Relaxed surfaces of Na2SiZnSe4 (I-42m)

Miller indices refer to the conventional cell with roughly a = 7.5 Å, c = 6.3 Å. A slab's termination, or an adsorbate's site, needn't be the most stable one. Unless it was free, the lattice is the bulk crystal's, which may come from another functional.

A (110) slab (12 Na, 24 Se, 6 Si and 6 Zn atoms), relaxed in r2SCAN+rVV10:
48
Lattice="6.3161 0 0 0 10.5994 0 0 0 30.7191" pbc="T T F"
Na 0.009 2.574 7.959
Na 0.009 8.026 7.959
Se 1.564 0 8.184
Se 5.075 5.3 8.204
Zn 3.269 5.3 9.948
Si 3.046 0 9.951
Se 4.493 1.773 10.024
Se 4.493 8.826 10.024
Zn 6.216 0 10.115
Se 1.529 3.535 10.126
Si 0.084 5.3 10.091
Se 1.529 7.064 10.126
Se 1.684 0 11.8
Se 4.899 5.3 11.818
Na 3.157 2.647 12.707
Na 0.004 2.663 12.718
Na 0.004 7.936 12.718
Na 3.157 7.952 12.707
Se 4.871 0 13.566
Se 1.737 5.3 13.571
Zn 3.15 0 15.36
Si 6.301 0 15.36
Se 1.424 1.786 15.36
Se 4.598 3.511 15.36
Zn 0.012 5.3 15.36
Si 3.163 5.3 15.36
Se 4.598 7.088 15.36
Se 1.424 8.813 15.36
Se 1.737 5.3 17.148
Se 4.871 0 17.153
Na 3.157 2.647 18.012
Na 0.004 2.663 18.002
Na 0.004 7.936 18.002
Na 3.157 7.952 18.012
Se 1.684 0 18.919
Se 4.899 5.3 18.902
Zn 6.216 0 20.604
Se 1.529 3.535 20.594
Si 0.084 5.3 20.628
Se 1.529 7.064 20.594
Se 4.493 1.773 20.695
Se 4.493 8.826 20.695
Si 3.046 0 20.769
Zn 3.269 5.3 20.772
Se 1.564 0 22.535
Se 5.075 5.3 22.515
Na 0.009 2.574 22.76
Na 0.009 8.026 22.76

A (100) slab (6 Na, 12 Se, 3 Si and 3 Zn atoms), relaxed in r2SCAN+rVV10:
24
Lattice="6.3161 0 0 0 7.4949 0 0 0 24.8468" pbc="T T F"
Se 1.409 1.355 7.322
Se 4.907 6.14 7.322
Zn 3.158 0 8.44
Si 0 0 8.51
Na 3.158 3.747 8.842
Na 0 3.747 8.901
Se 4.862 1.264 9.79
Se 1.454 6.231 9.79
Se 1.722 2.451 11.19
Se 4.594 5.044 11.19
Na 0 0 12.423
Na 3.158 0 12.423
Zn 0 3.747 12.423
Si 3.158 3.747 12.423
Se 4.594 2.451 13.657
Se 1.722 5.044 13.657
Se 1.454 1.264 15.057
Se 4.862 6.231 15.057
Na 0 3.747 15.946
Na 3.158 3.747 16.005
Si 0 0 16.337
Zn 3.158 0 16.406
Se 4.907 1.355 17.524
Se 1.409 6.14 17.524

A (512) slab (16 Na, 32 Se, 8 Si and 8 Zn atoms), relaxed in r2SCAN+rVV10 with the first 24 atoms held:
64
Lattice="10.8557 0 0 -0.1688 12.2629 0 0 0 25.5603" pbc="T T F"
Si 0.169 6.06 10.821
Zn 5.512 12.192 10.821
Se 9.774 7.96 11.117
Se 3.133 11.829 11.444
Se 10.393 11.85 11.408
Na 9.731 2.607 11.487
Na 4.219 8.738 11.487
Se 4.43 3.314 11.981
Zn 2.925 5.285 12.154
Si 8.268 11.416 12.154
Se 7.186 1.053 12.449
Se 7.806 4.943 12.74
Na 1.631 1.831 12.82
Se 0.546 4.923 12.776
Na 6.975 7.963 12.82
Se 1.674 8.67 13.314
Si 5.681 4.51 13.486
Zn 0.169 10.641 13.486
Se 4.43 6.409 13.782
Se 5.05 10.3 14.073
Se 8.645 10.279 14.109
Na 4.387 1.056 14.152
Na 9.731 7.188 14.152
Se 9.943 1.763 14.646
Se 7.98 8.216 7.387
Na 6.368 11.44 7.492
Se 1.501 11.582 8.005
Se 4.36 9.36 8.14
Se 8.577 1.041 8.373
Si 6.045 8.08 8.434
Zn -0.004 1.037 8.536
Se 4.97 1.218 8.743
Na 9.275 10.538 8.934
Na 3.732 4.234 9.094
Se 9.891 4.806 9.287
Si 2.874 0.615 9.45
Zn 8.476 6.738 9.377
Se 1.57 2.47 9.746
Se 6.027 6.388 9.883
Na 7.062 3.057 9.971
Se 2.3 6.59 10.11
Na 1.394 9.576 10.278
Se 6.944 10.19 10.715
Si 2.943 9.823 14.823
Zn 8.458 3.812 14.865
Se 1.703 11.737 15.084
Se 6.056 3.384 15.433
Na 1.619 6.352 15.378
Se 2.405 3.478 15.453
Na 7.086 0.415 15.574
Se 7.189 7.3 16.035
Si 0.277 2.989 16.211
Zn 5.616 9.307 16.252
Se 9.924 4.889 16.504
Na 4.77 5.651 16.627
Na 10.039 11.759 16.64
Se 3.295 8.624 16.777
Zn 2.914 1.772 17.13
Si 8.415 8.836 17.056
Se 10.561 8.803 17.078
Se 4.784 0.51 17.403
Se 7.16 10.476 17.822
Se 0.658 1.756 18.099
Na 2.492 11.092 18.052

A (102) slab (16 Na, 32 Se, 8 Si and 8 Zn atoms), relaxed in r2SCAN+rVV10 with the first 28 atoms held:
64
Lattice="7.4949 0 0 0 16.2662 0 0 0 26.6642" pbc="T T F"
Si 0 4.454 11.149
Na 3.747 4.454 11.149
Zn 0 12.587 11.149
Na 3.747 12.587 11.149
Se 2.482 9.744 11.507
Se 5.013 1.498 11.775
Se 1.266 2.731 11.979
Se 6.229 10.751 12.247
Na 0 7.908 12.605
Zn 3.747 7.908 12.605
Na 0 16.041 12.605
Si 3.747 16.041 12.605
Se 6.229 5.064 12.962
Se 1.266 13.084 13.23
Se 5.013 14.318 13.434
Se 2.482 6.071 13.702
Zn 0 3.228 14.06
Na 3.747 3.228 14.06
Si 0 11.361 14.06
Na 3.747 11.361 14.06
Se 2.482 0.385 14.417
Se 5.013 8.405 14.686
Se 1.266 9.638 14.889
Se 6.229 1.392 15.158
Na 0 6.682 15.515
Si 3.747 6.682 15.515
Na 0 14.815 15.515
Zn 3.747 14.815 15.515
Se 1.306 15.22 7.082
Na 3.718 13.159 7.809
Se 2.555 8.357 7.927
Se 2.897 2.778 8.178
Na 4.138 5.963 8.245
Si 0.481 13.96 8.596
Zn 1.168 4.206 8.744
Se 5.089 10.884 8.983
Na 0.164 1.011 9.055
Se 1.345 12.014 9.139
Se 6.346 3.703 9.275
Na 0.053 9.186 9.342
Si 3.768 9.167 9.613
Se 6.271 14.509 9.896
Zn 3.16 1.52 10.181
Se 1.34 6.084 10.28
Se 5.104 7.47 10.56
Se 2.515 15.478 10.734
Se 6.262 11.924 15.93
Se 1.357 3.666 16.104
Se 5.088 5.052 16.385
Zn 6.908 9.616 16.483
Se 2.523 12.893 16.768
Si 0.02 1.969 17.051
Na 3.8 1.95 17.322
Se 2.599 7.433 17.389
Se 5.093 15.388 17.525
Na 3.911 10.125 17.609
Se 1.342 0.251 17.682
Zn 4.916 6.93 17.92
Si 4.229 13.442 18.068
Na 0.391 5.173 18.419
Se 6.644 8.357 18.486
Se 6.302 2.779 18.737
Na 7.466 14.243 18.855
Se 5.054 12.182 19.582

A (213) slab (12 Na, 24 Se, 6 Si and 6 Zn atoms), relaxed in r2SCAN+rVV10 with the first 19 atoms held:
48
Lattice="6.1693 0 0 -1.6166 16.1289 0 0 0 25.5381" pbc="T T F"
Se 5.733 0.147 10.976
Na 2.573 1.015 10.997
Zn 4.85 9.079 10.997
Na 2.573 6.239 11.888
Si -1.32 14.304 11.888
Se 4.045 3.494 12.222
Se -0.437 7.065 12.156
Se 0.952 14.251 12.198
Zn 0.297 3.399 12.78
Se -0.437 10.595 12.759
Na 2.573 11.463 12.78
Na 4.19 0.559 13.671
Si 0.297 8.623 13.671
Se 1.18 1.385 13.939
Se 2.569 8.57 13.981
Se 4.045 13.942 14.005
Se 1.18 4.915 14.541
Na 4.19 5.783 14.562
Zn 0.297 13.847 14.562
Se 2.691 11.283 7.062
Na 4.287 13.784 7.636
Se 0.972 14.805 8.241
Na 1.077 1.651 8.335
Si 3.565 10.031 8.551
Se 4.183 2.134 8.661
Se -0.486 9.466 8.672
Na 0.739 6.481 9.131
Se 4.066 5.853 9.297
Na 0.794 12.061 9.289
Si 4.741 3.836 10.007
Zn 2.494 14.715 9.967
Se 2.47 9.275 10.343
Se 0.895 3.792 10.415
Se 4.04 12.748 10.44
Si 1.833 2.931 15.464
Na 4.462 10.994 15.71
Se 1.24 11.821 15.714
Se -0.502 8.2 15.811
Se 4.077 3.037 15.917
Zn 1.812 7.352 15.961
Se 1.262 15.426 16.297
Na 6.097 0.001 16.641
Si 2.243 13.494 16.744
Na -0.268 5.594 17.494
Se 0.916 2.778 17.591
Zn 2.814 4.268 17.594
Se 4.076 13.307 17.813
Se 2.837 6.556 17.968

A (312) slab (12 Na, 24 Se, 6 Si and 6 Zn atoms), relaxed in r2SCAN+rVV10 with the first 18 atoms held:
48
Lattice="6.1693 0 0 0.297 15.1692 0 0 0 26.1938" pbc="T T F"
Na 3.893 6.525 11.201
Na 0.957 14.11 11.201
Se 4.116 14.8 11.729
Se 0.655 1.988 11.929
Si 4.553 1.762 12.149
Zn 1.617 9.347 12.149
Se 2.5 11.658 12.394
Se 5.365 8.943 12.544
Na 2.276 4.584 13.097
Na 5.51 12.169 13.097
Se 5.436 5.275 13.624
Se 2.272 7.631 13.825
Si 6.169 7.406 14.045
Zn 3.233 14.991 14.045
Se 3.819 2.133 14.29
Se 0.812 14.587 14.44
Na 0.66 2.644 14.993
Na 3.893 10.228 14.993
Na 4.244 2.95 7.517
Se 1.012 3.315 7.893
Se 3.819 5.923 7.907
Se 5.277 0.411 8.273
Si 1.968 5.163 8.648
Se 2.298 12.815 8.753
Zn 4.626 13.569 8.789
Na 2.206 0.721 9.049
Na 5.755 8.838 9.389
Se 2.537 9.134 9.825
Se 5.426 11.605 10.023
Zn 6.156 3.579 10.208
Si 3.163 11.312 10.223
Se 0.862 5.955 10.399
Se 3.765 3.346 10.668
Se 0.876 10.944 15.478
Se 3.834 13.288 15.756
Zn 4.736 5.527 15.999
Si 1.564 13.063 15.963
Se 5.518 7.816 16.193
Se 2.274 5.086 16.346
Na 5.06 0.519 16.857
Na 2.265 8.264 17.041
Si 3.259 3.349 17.304
Zn 5.745 11.268 17.512
Se 5.398 3.735 17.61
Se 2.31 1.464 17.697
Se 0.715 13.436 18.072
Se 3.904 10.277 18.392
Na 3.424 12.956 18.834

A (314) slab (16 Na, 32 Se, 8 Si and 8 Zn atoms), relaxed in r2SCAN+rVV10 with the first 25 atoms held:
64
Lattice="6.1693 0 0 2.9361 21.8822 0 0 0 26.0815" pbc="T T F"
Se 0.952 3.038 11.092
Na 2.573 0.213 11.444
Na 7.126 11.154 11.444
Se 8.669 21.231 11.352
Se 2.429 8.391 11.553
Se 4.116 11.955 11.779
Zn 4.85 8.25 12.101
Si 3.233 19.192 12.101
Se 5.505 19.113 12.406
Se 4.116 15.424 12.666
Na 2.573 5.347 12.758
Na 7.126 16.288 12.758
Se 4.045 2.584 12.868
Se 5.733 6.149 13.093
Zn 6.466 2.444 13.415
Si 4.85 13.385 13.415
Se 7.121 13.307 13.72
Se 5.733 9.617 13.98
Na 2.573 10.481 14.072
Na 7.126 21.422 14.072
Se 8.598 18.659 14.182
Se 1.18 0.342 14.407
Si 6.466 7.578 14.729
Zn 4.85 18.519 14.729
Se 2.569 7.5 15.034
Se 7.251 16.563 7.083
Na 2.628 19.117 7.862
Si 8.135 15.173 8.431
Se 2.456 10.757 8.497
Se 4.106 14.65 8.485
Se 5.553 19.999 8.486
Na 1.121 1.096 8.84
Na 5.21 11.887 8.756
Se 4.228 1.525 9.209
Na 5.324 17.216 9.361
Se 5.548 8.911 9.738
Si 3.393 9.337 9.8
Se 4.096 5.171 10.118
Na 6.923 5.788 10.063
Se 7.088 14.176 10.128
Zn 7.03 19.76 10.247
Se 2.418 17.757 10.517
Si 4.786 3.11 10.694
Zn 3.332 14.055 10.802
Na 4.387 4.533 15.22
Se 1.182 3.876 15.269
Se 4.035 12.823 15.459
Se 5.779 16.412 15.727
Zn 6.425 12.179 15.804
Na 2.795 15.481 15.783
Si 1.801 1.81 16.032
Se 4.041 1.849 16.516
Se 5.808 19.968 16.565
Se 5.633 6.96 16.789
Si 6.786 18.006 16.875
Zn 1.827 6.219 16.95
Na 2.863 20.672 17.043
Na 4.567 9.922 17.093
Se 7.469 10.728 17.171
Se 2.448 17.745 17.93
Se 0.87 1.504 18.132
Zn 2.778 2.992 18.258
Na 5.87 4.37 18.363
Se 2.778 5.215 18.896

A (301) slab (10 Na, 20 Se, 5 Si and 5 Zn atoms), relaxed in r2SCAN+rVV10 with the first 16 atoms held:
40
Lattice="7.4949 0 0 -3.7475 10.1883 0 0 0 26.4671" pbc="T T F"
Na 0 1.199 11.438
Si 3.747 1.199 11.438
Se 5.013 2.997 12.088
Se -1.266 6.381 12.056
Zn 0 8.45 12.599
Na 3.747 8.45 12.599
Se 2.482 0.331 13.142
Se 1.266 3.715 13.111
Si 0 5.514 13.761
Na 3.747 5.514 13.761
Se 6.229 0.507 14.38
Se 1.266 7.312 14.411
Zn 0 2.577 14.922
Na 3.747 2.577 14.922
Se -2.482 8.03 15.434
Se -1.266 4.646 15.465
Se 2.377 7.827 7.383
Na 4.164 2.472 7.462
Se 6.713 1.97 8.304
Se 4.993 5.211 8.432
Zn 3.149 9.894 8.389
Si 3.655 6.969 9.051
Na -0.006 7.616 9.084
Se 2.448 1.999 9.77
Se -2.601 8.739 9.798
Na -0.129 4.159 10.089
Zn 3.735 4.096 10.256
Se 2.363 6.084 10.752
Se 1.319 9.586 10.898
Na 0.017 9.77 15.764
Si 3.716 9.847 16.103
Se 1.352 1.382 16.714
Se 2.495 4.964 16.938
Na -0.006 6.842 17.042
Zn 3.744 7.13 17.35
Se 2.393 9.075 17.816
Si 4.286 4.325 18.093
Se 4.876 2.275 18.196
Na 0.021 3.419 18.172
Se -2.218 6.039 19.063
